Relaxed structures: amorphous La50Si27Te23 oxide

A learned potential made each cell by melting and quenching, and DFT then relaxed it at 0 K.

A cell of the glass, with its volume free (La18O63Si10Te8), relaxed in r2SCAN+rVV10:
99
Lattice="11.436 0 0 0 11.436 0 0 0 11.436" pbc="T T T"
O 6.945 0.754 0.308
O 10.164 8.661 0.291
La 2.549 0.875 0.706
O 2.855 3.438 0.666
La 0.672 4.65 0.931
O 9.889 4.277 1.249
La 8.97 6.509 1.185
La 5.176 7.504 1.216
O 0.22 11.148 1.225
Si 10.814 1.066 1.314
O 5.217 3.54 1.577
O 0.391 2.281 1.711
O 6.779 5.66 1.711
O 3.612 5.683 1.841
O 7.808 8.607 1.893
Si 3.682 4.055 1.952
O 5.222 10.122 1.989
O 9.537 1.047 2.32
O 11.132 6.815 2.273
La 0.704 9.097 2.298
O 7.573 3.164 2.431
O 3.072 8.375 2.447
Si 6.402 4.294 2.491
O 2.543 10.876 2.502
La 6.668 0.827 2.764
Te 3.932 9.853 3.325
O 3.166 3.649 3.408
Si 8.295 9.033 3.369
La 9.886 3.256 3.497
O 9.911 9.025 3.573
O 9.049 5.52 3.685
O 4.793 1.111 3.789
O 0.402 4.819 3.786
O 5.122 7.844 3.801
O 7.838 10.534 3.758
O 5.832 4.554 3.985
Te 10.918 6.438 4.155
Te 1.546 0.959 4.382
La 3.142 6.178 4.35
O 1.149 7.574 4.409
O 7.618 8.075 4.553
O 0.827 10.609 4.604
O 11.293 1.704 4.812
La 9.822 11.237 4.84
O 8.196 1.74 5.029
Si 6.039 8.25 5.071
La 4.433 2.628 5.425
La 7.466 5.446 5.508
O 5.734 9.758 5.576
O 2.458 0.958 6.012
O 3.153 4.578 6.132
O 5.934 7.126 6.216
O 3.153 7.567 6.274
O 6.5 3.46 6.534
O 9.16 3.832 6.484
La 1.458 8.884 6.511
O 9.277 6.593 6.717
Te 8.026 2.356 6.852
O 9.646 0.224 7.082
O 5.164 0.847 7.095
O 10.347 9.127 7.095
Te 6.043 10.679 7.395
Si 2.457 4.339 7.598
O 0.859 4.579 7.583
Te 8.624 8.041 7.664
O 4.502 9.837 8.022
Si 10.457 10.589 7.978
O 0.632 10.818 7.993
O 3.035 2.864 8.134
La 4.401 7.283 8.247
O 7.146 6.733 8.44
La 2.83 0.431 8.489
La 10.297 5.034 8.574
O 3.195 5.322 8.704
O 2.269 8.482 8.858
O 9.339 2.952 9.202
O 9.513 7.474 9.214
O 9.676 10.323 9.382
O 6.485 11.182 9.486
Te 11.12 1.965 9.578
O 6.452 2.538 9.889
Si 7.069 6.355 10.037
La 4.324 3.742 10.085
O 1.423 1.375 10.222
O 0.137 3.662 10.255
O 5.59 5.727 10.253
Te 11.277 8.17 10.274
Si 6.027 1.036 10.391
Si 2.72 8.928 10.38
O 4.412 1.23 10.541
O 8.257 5.339 10.499
O 2.788 10.518 10.549
O 11.242 6.329 10.703
O 4.09 8.136 10.687
O 7.187 7.743 10.921
La 8.153 9.966 11.1
O 10.153 1.369 11.219
La 8.299 3.086 11.343
O 1.494 8.388 11.416

A cell of the glass, with its volume free (La18O63Si10Te8), relaxed in r2SCAN+rVV10:
99
Lattice="11.5291 0 0 0 11.5291 0 0 0 11.5291" pbc="T T T"
La 8.687 6.811 0.289
O 1.468 10.724 0.278
La 10.057 3.19 0.38
La 6.452 3.427 0.424
O 10.107 9.096 0.519
O 2.161 8.123 0.592
O 7.969 1.979 0.936
La 4.71 8.362 0.883
La 7.602 11.262 0.872
O 10.157 0.491 1.226
La 2.48 3.097 1.206
O 8.565 4.732 1.202
Si 1.813 9.55 1.286
O 0.76 4.784 1.519
O 11.125 7.034 1.538
O 7.145 8.148 1.547
Si 10.694 8.622 1.946
O 5.81 10.463 2.051
O 4.691 2.432 2.209
O 3.131 9.803 2.228
O 0.584 9.314 2.396
O 6.215 4.464 2.569
Si 0.216 5.89 2.591
Si 10.003 1.051 2.731
O 2.067 1.406 2.817
O 10.092 2.675 2.819
O 3.458 4.621 2.753
Si 4.842 3.821 3.081
O 9.625 8.525 3.105
La 4.334 0.202 3.233
O 5.047 7.706 3.171
O 8.526 0.529 3.328
Te 6.807 8.359 3.389
O 10.545 5.405 3.544
La 8.35 4.416 3.554
O 1.3 6.599 3.594
O 11.158 0.472 3.706
Si 1.186 0.826 4.042
O 7.652 6.732 3.966
La 2.439 8.664 4.386
O 6.121 1.085 4.599
O 1.887 10.997 4.628
Si 7.73 1.016 4.701
O 4.829 3.75 4.705
La 2.683 5.04 4.959
O 4.516 9.904 5.044
O 8.265 2.479 5.172
La 9.849 7.306 5.158
O 1.148 1.85 5.32
O 10.172 9.68 5.672
La 10.664 3.119 5.828
O 7.96 11.414 5.85
O 3.234 7.022 5.856
O 9.444 5.114 5.97
O 3.89 0.854 6.2
Te 6.234 6.571 6.471
La 5.417 2.779 6.647
O 0.998 4.549 6.616
Te 4.943 10.869 6.596
O 1.251 8.898 6.745
O 7.879 7.426 6.752
O 10.448 0.743 6.873
Te 9.393 10.696 6.976
La 1.379 11.51 6.996
O 3.529 4.067 7.124
O 6.685 4.904 7.253
O 10.622 7.405 7.496
O 3.591 10.178 7.73
Si 2.053 4.234 7.819
Si 0.131 8.555 7.918
O 5.461 7.357 8.004
La 3.092 7.786 8.036
O 9.92 3.341 8.078
La 9.137 5.692 8.271
O 11.023 10.025 8.298
O 1.647 2.764 8.418
O 5.302 1.194 8.626
Te 8.689 2.153 8.826
O 2.13 5.407 8.929
O 0.978 8.117 9.246
O 1.207 0.458 9.32
Te 7.24 9.287 9.266
O 8.163 7.714 9.672
Si 1.621 1.924 9.807
O 7.969 3.525 9.892
Te 4.777 5.51 10.013
Te 4.454 0.405 10.089
O 9.841 1.461 10.094
O 8.386 10.509 10.135
O 3.185 1.845 10.438
O 3.815 7.078 10.372
O 10.345 5.684 10.457
O 5.955 9.457 10.641
La 10.986 10.884 10.691
La 1.016 6.38 10.869
O 0.821 2.652 10.994
O 6.251 5.932 11.113
O 5.662 1.023 11.335
O 3.965 4.446 11.342

A cell of the glass, with its volume free (La18O63Si9Te9), relaxed in r2SCAN+rVV10:
99
Lattice="11.6105 0 0 0 11.6105 0 0 0 11.6105" pbc="T T T"
O 7.361 7.963 0.083
O 2.352 9.387 0.119
O 6.469 3.117 0.162
O 3.492 3.554 0.314
O 11.271 11.06 0.332
O 5.455 0.296 0.448
La 10.674 1.932 0.443
Te 9.921 9.777 0.719
O 1.427 2.206 1.053
Te 1.508 8.238 1.309
O 11.299 4.239 1.378
La 6.433 9.926 1.442
O 8.513 4.103 1.502
O 8.414 1.107 1.687
La 6.776 6.275 1.68
O 2.61 6.724 1.664
O 9.463 6.67 1.651
La 5.185 1.995 1.861
La 2.158 4.396 2.247
La 1.437 0.06 2.271
Te 10.048 5.105 2.501
O 5.458 8.022 2.456
O 2.131 9.216 2.81
O 11.125 0.788 2.898
O 4.887 4.798 2.878
O 8.11 9.051 3.06
O 0.169 6.127 3.161
O 5.601 11.329 3.193
O 2.999 2.011 3.3
Te 8.626 1.955 3.345
O 6.797 2.469 3.547
O 10.871 9.361 3.48
La 3.782 7.575 3.797
O 7.36 5.607 3.92
Te 9.49 8.191 3.931
Te 5.932 4.608 4.535
O 2.185 5.398 4.534
O 8.601 0.535 4.571
O 1.62 0.228 4.744
Si 0.58 5.649 4.678
Si 2.756 1.434 4.817
Te 5.67 11.061 5.022
La 10.751 11.256 5.038
O 11.304 4.378 5.087
O 4.601 9.517 5.148
O 4.106 0.535 5.23
O 4.988 6.096 5.399
O 9.394 9.121 5.661
O 0.14 6.791 5.79
O 2.388 2.519 5.932
O 7.672 4.113 6.281
O 2.544 7.783 6.303
La 3.307 4.605 6.686
O 7.029 8.952 6.657
O 0.421 9.32 6.733
La 2.642 10.346 6.693
O 5.354 2.482 6.842
Si 0.99 7.797 6.789
La 9.925 4.933 6.862
Si 8.531 8.523 6.983
O 10.963 0.59 7.248
Te 7.352 2.515 7.225
O 8.741 6.898 7.173
La 5.173 7.779 7.358
O 3.396 0.73 7.739
O 9.572 2.791 7.759
O 1.106 4.556 7.833
Si 4.539 1.795 8.121
O 4.091 9.545 8.2
O 4.194 5.801 8.336
O 0.746 7.283 8.337
O 9.21 9.073 8.347
Si 9.982 1.335 8.362
La 1.443 1.835 8.41
O 8.688 0.466 8.706
O 3.72 3.088 8.706
O 1.585 10.922 8.786
O 6.946 3.263 8.877
O 5.468 0.928 9.113
La 11.148 10.221 9.06
O 10.622 5.432 9.343
O 6.497 7.409 9.313
Te 0.873 5.553 9.407
O 10.994 1.306 9.663
La 8.852 7.125 9.868
La 5.184 4.646 10.035
La 3.705 10.784 10.09
O 1.225 3.506 10.364
La 7.263 0.947 10.521
O 2.62 1.286 10.556
Si 5.957 7.815 10.792
O 8.906 2.759 10.864
O 7.673 5.249 10.904
O 10.433 8.669 10.88
O 5.278 9.252 10.988
Si 2.268 2.649 11.312
O 5.161 6.544 11.424
O 8.485 10.634 11.488
Si 7.948 3.822 11.592

A cell of the glass, with its volume free (La18O63Si10Te8), relaxed in r2SCAN+rVV10:
99
Lattice="11.44 0 0 0 11.44 0 0 0 11.44" pbc="T T T"
Si 6.43 9.139 0.018
O 5.613 7.722 0.117
O 0.555 2.976 0.233
O 8.001 8.865 0.371
La 5.873 3.423 0.574
O 9.797 4.832 0.578
O 7.866 2.034 0.694
O 3.667 5.096 0.672
La 3.136 7.646 0.706
La 3.763 0.129 1.007
O 5.777 10.19 1.095
La 8.27 6.568 1.166
O 1.342 0.692 1.318
O 10.295 7.744 1.319
O 1.197 8.928 1.576
O 10.127 11.091 1.822
La 11.275 4.317 2.143
Si 3.674 4.671 2.233
O 3.913 3.084 2.379
O 10.644 2.129 2.609
Te 0.172 7.799 2.683
O 5.084 5.359 2.804
Te 0 0.437 2.876
O 7.718 3.916 2.874
O 2.304 5.291 2.928
O 6.731 7.566 2.973
O 5.798 1.007 3.073
La 8.201 1.588 3.143
O 3.997 7.986 3.067
O 3.404 10.505 3.086
O 9.484 5.792 3.29
La 5.984 10.023 3.429
O 10.601 8.812 3.873
Si 3.14 9.129 3.907
Si 8.35 4.903 3.994
O 7.946 10.848 4.004
Te 5.608 6.673 4.13
O 1.689 8.63 4.307
O 0.87 3.696 4.415
Si 2.003 4.812 4.534
O 10.125 0.516 4.554
La 4.748 2.323 4.72
O 7.076 5.589 4.798
O 3.484 4.482 5.098
O 7.136 2.302 5.337
O 9.09 4.147 5.296
O 4.01 9.35 5.307
Te 9.306 10.395 5.286
O 1.355 5.961 5.517
O 6.531 8.895 5.634
O 3.381 1.11 6.118
La 0.142 8.129 6.135
Te 1.659 0.177 6.154
Si 5.161 9.163 6.466
O 0.63 1.669 6.596
O 11.229 10.411 6.57
Te 7.884 3.393 6.664
O 8.548 11.236 6.791
La 11.436 3.922 6.928
La 3.21 6.244 7.054
O 9.393 2.501 7.262
O 9.654 7.609 7.344
O 5.334 10.519 7.337
O 2.082 8.305 7.401
O 5.276 2.466 7.546
O 4.91 7.931 7.484
O 5.291 5.136 7.613
O 2.995 3.925 7.956
O 1.991 11.246 7.992
La 7.696 9.397 8.118
Si 4.621 3.782 8.199
La 10.465 0.551 8.271
O 9.434 5.074 8.35
La 4.19 0.651 8.517
O 1.029 5.956 8.57
Si 9.336 6.67 8.619
O 0.113 3.167 9.028
Te 2.842 8.969 9.086
O 7.88 7.163 9.152
O 9.4 10.207 9.373
O 8.167 1.527 9.509
La 5.807 6.315 9.645
O 3.426 7.203 9.645
O 4.735 3.864 9.84
Si 0.583 6.852 9.859
O 10.389 7.043 9.871
O 1.074 8.474 9.86
O 6.307 9.829 9.974
La 2.115 4.114 10.179
La 9.617 3.521 10.274
O 11.302 0.57 10.563
O 2.507 1.543 10.62
O 5.623 1.169 10.819
Te 7.454 0.575 10.946
O 3.222 9.733 11.07
O 7.075 5.02 11.151
O 1.169 6.166 11.211
Si 1.005 1.431 11.31
La 10.393 9.668 11.337

A cell of the glass, with its volume free (La18O63Si10Te8), relaxed in r2SCAN+rVV10:
99
Lattice="11.5701 0 0 0 11.5701 0 0 0 11.5701" pbc="T T T"
Si 7.892 2.514 0.028
La 3.453 6.643 -0.001
O 4.252 0.069 0.2
O 1.885 1.301 0.278
O 1.02 6.793 0.422
O 6.165 6.941 0.376
O 2.045 9.576 0.423
Te 0.467 4.978 0.603
O 4.611 4.624 0.84
O 6.26 9.614 1.24
Si 5.899 8.06 1.543
O 9.379 8.076 1.546
O 7.656 2.924 1.603
La 0.218 8.74 1.602
O 10.722 11.132 1.667
Te 3.51 3.416 1.818
O 8.787 5.624 1.789
O 4.297 7.996 1.884
La 8.489 10.277 2.124
O 2.215 4.737 2.185
La 3.533 10.372 2.201
La 6.513 5.063 2.354
Si 9.484 6.823 2.651
O 6.829 7.592 2.753
O 11.101 6.646 2.889
Si 8.392 2.446 3.022
O 1.475 11.014 3.055
O 5.019 0.272 3.186
O 8.097 0.85 3.159
O 9.94 2.827 3.194
O 1.917 8.365 3.256
O 4.57 3.528 3.359
O 10.451 9.637 3.653
Te 11.36 11.353 3.781
Te 3.102 7.016 3.898
O 7.596 3.407 4.098
O 8.97 6.934 4.197
O 7.013 10.122 4.242
O 5.767 5.751 4.368
Te 6.273 0.255 4.526
La 9.969 4.384 4.894
O 4.179 8.168 4.926
La 6.656 7.724 5.07
La 11.437 7.997 5.187
Te 2.002 2.454 5.448
O 1.93 6.697 5.356
O 0.573 3.628 5.542
O 0.307 10.644 5.535
La 5.684 3.99 5.672
O 4.936 11.266 5.866
O 3.324 3.484 6.29
O 7.945 5.28 6.426
O 10.415 6.296 6.673
O 9.598 2.828 6.755
O 6.823 2.149 6.872
Te 8.51 1.326 6.969
O 1.683 1.482 7.033
O 5.436 6.57 7.094
O 8.283 7.834 7.119
Si 8.894 6.274 7.246
O 0.748 8.487 7.231
O 6.272 9.419 7.192
Si 4.986 10.516 7.311
La 3.043 7.439 7.382
O 3.549 9.818 7.522
La 1.191 10.731 7.694
Si 7.506 8.868 8.135
O 5.251 4.14 8.222
O 1.65 5.714 8.279
O 8.542 10.059 8.545
O 5.449 11.454 8.551
O 8.472 1.444 8.821
La 2.112 3.528 8.774
Te 5.856 5.843 8.767
O 9.035 5.933 8.828
La 0.024 7.043 9.013
La 5.927 2.141 9.218
La 9.763 3.535 9.296
O 4.174 6.283 9.427
O 0.158 2.558 9.537
O 6.984 8.211 9.498
O 10.904 10.786 9.529
O 1.92 8.488 9.579
O 3.649 1.974 9.926
Si 9.549 9.961 9.897
O 2.473 11.117 9.929
O 9.938 8.399 10.187
Si 2.71 9.554 10.5
O 7.526 3.775 10.599
O 4.234 9.044 10.649
La 6.168 10.501 10.689
O 10.707 5.353 10.779
Si 3.091 0.804 10.912
O 1.901 4.544 11.025
La 8.478 6.72 11.104
O 6.899 1.291 11.209
O 8.688 10.486 11.173
La 11.298 0.83 11.296
O 9.482 2.272 11.391

A cell of the glass, with its volume free (La18O63Si9Te9), relaxed in r2SCAN+rVV10:
99
Lattice="11.6023 0 0 0 11.6023 0 0 0 11.6023" pbc="T T T"
Si 2.892 10.63 0.314
O 3.291 3.135 0.507
O 2.263 9.182 0.606
La 0.977 2.596 0.7
O 4.175 5.459 0.666
O 4.456 10.788 0.684
La 8.92 0.816 0.782
La 6.473 6.603 0.948
O 1.908 0.053 1.192
O 0.665 4.754 1.221
La 2.019 6.865 1.241
O 6.178 3.317 1.438
O 6.865 9.241 1.399
O 9.197 3.17 1.52
O 9.498 10.102 1.515
O 8.85 7.608 1.608
Te 0.225 10.694 1.646
O 11.11 0.778 1.996
Si 8.369 9.087 2.077
La 10.396 5.729 2.304
O 7.334 0.486 2.436
La 4.17 3.782 2.621
O 7.928 5.3 2.583
La 5.632 10.91 2.838
O 5.333 5.985 2.943
O 0.408 7.121 2.896
O 2.038 2.494 3.014
Te 8.074 3.494 3.016
O 3.044 7.176 3.386
O 8.173 9.231 3.695
O 4.931 1.801 3.807
Si 4.489 6.839 4.001
O 9.595 3.859 4.14
O 1.265 4.56 4.501
Te 7.615 7.457 4.514
O 5.179 8.207 4.528
Te 1.135 2.736 4.633
O 9.34 6.82 4.895
La 1.385 6.866 5.045
O 3.86 11.158 5.03
O 4.163 5.693 5.187
Te 8.201 0.522 5.256
O 6.465 11.347 5.287
Te 4.471 1.234 5.513
O 0.266 8.873 5.559
O 2.791 2.36 5.656
O 6.752 5.432 5.845
O 7.535 8.42 6.101
O 7.709 2.068 6.197
La 8.952 4.649 6.376
Te 1.395 10.207 6.41
Si 5.227 5.415 6.451
O 11.052 5.943 6.625
La 5.363 9.367 6.631
O 9.001 11.124 6.648
O 2.649 8.839 6.868
La 9.984 8.321 6.988
O 0.456 3.463 7.138
O 4.951 4 7.213
O 4.964 6.727 7.397
Si 0.439 5.042 7.53
O 1.928 5.678 7.467
O 0.164 10.242 7.825
O 2.323 0.226 7.86
O 8.566 6.583 8.089
La 2.7 3.144 8.226
La 6.456 2.437 8.425
O 8.439 3.644 8.412
O 6.843 11.562 8.403
O 6.52 8.592 8.503
O 4.383 10.232 8.718
O 9.131 9.577 8.751
Te 8.659 11.372 8.78
O 4.35 1.342 8.966
Te 6.943 6.837 9.015
La 3.243 7.232 9.04
Si 3.502 11.563 8.958
O 11.494 5.089 9.12
O 11.043 7.74 9.132
La 0.347 0.444 9.511
O 3.194 4.823 9.827
O 1.55 2.221 9.935
Si 11.566 6.494 10.012
La 9.538 3.931 10.366
O 2.663 11.176 10.361
O 5.341 3.669 10.536
O 1.448 6.841 10.515
O 4.899 7.687 10.632
O 7.672 7.665 10.603
La 5.966 9.749 10.561
O 8.203 10.889 10.651
O 10.53 1.919 10.843
O 7.499 2.277 10.805
La 9.731 8.694 10.929
Si 3.921 4.295 11.15
O 10.504 6.297 11.236
O 7.501 4.856 11.309
O 11.38 10.607 11.404
Si 6.657 3.47 11.508
